Relaxed surfaces of NaErCl4 (P2/c)

Miller indices refer to the conventional cell with roughly a = 6.1 Å, b = 7.8 Å, c = 6.6 Å, beta = 91.0°. A slab's termination, or an adsorbate's site, needn't be the most stable one. Unless it was free, the lattice is the bulk crystal's, which may come from another functional.

A (010) slab (8 Cl, 2 Er and 2 Na atoms), relaxed in r2SCAN+rVV10:
12
Lattice="6.2228 0 0 -0.1647 6.6692 0 0 0 21.0062" pbc="T T F"
Cl 4.592 3.874 7.605
Cl 1.384 6.129 7.605
Na 3.07 1.667 7.986
Er -0.124 5.002 9.259
Cl 4.778 0.452 9.734
Cl 1.363 2.883 9.734
Cl 4.695 3.786 11.273
Cl 1.28 6.218 11.273
Er -0.041 1.667 11.747
Na 2.988 5.002 13.02
Cl 4.674 0.54 13.401
Cl 1.466 2.795 13.401

A (010) slab with CO added as an adsorbate (1 C, 8 Cl, 2 Er, 2 Na and 1 O atoms), relaxed in r2SCAN+rVV10 with the first 6 atoms held:
14
Lattice="6.2228 0 0 -0.1647 6.6692 0 0 0 21.0062" pbc="T T F"
Cl 4.592 3.874 6.355
Cl 1.384 6.129 6.355
Na 3.07 1.667 6.736
Er -0.124 5.002 8.009
Cl 4.778 0.452 8.484
Cl 1.363 2.883 8.484
Cl 1.302 6.223 9.991
Cl 4.712 3.797 10.052
Er -0.03 1.664 10.484
Na 2.944 5.026 11.809
Cl 1.519 2.728 12.145
Cl 4.763 0.495 12.18
C 1.592 6.157 13.8
O 1.086 6.645 14.677
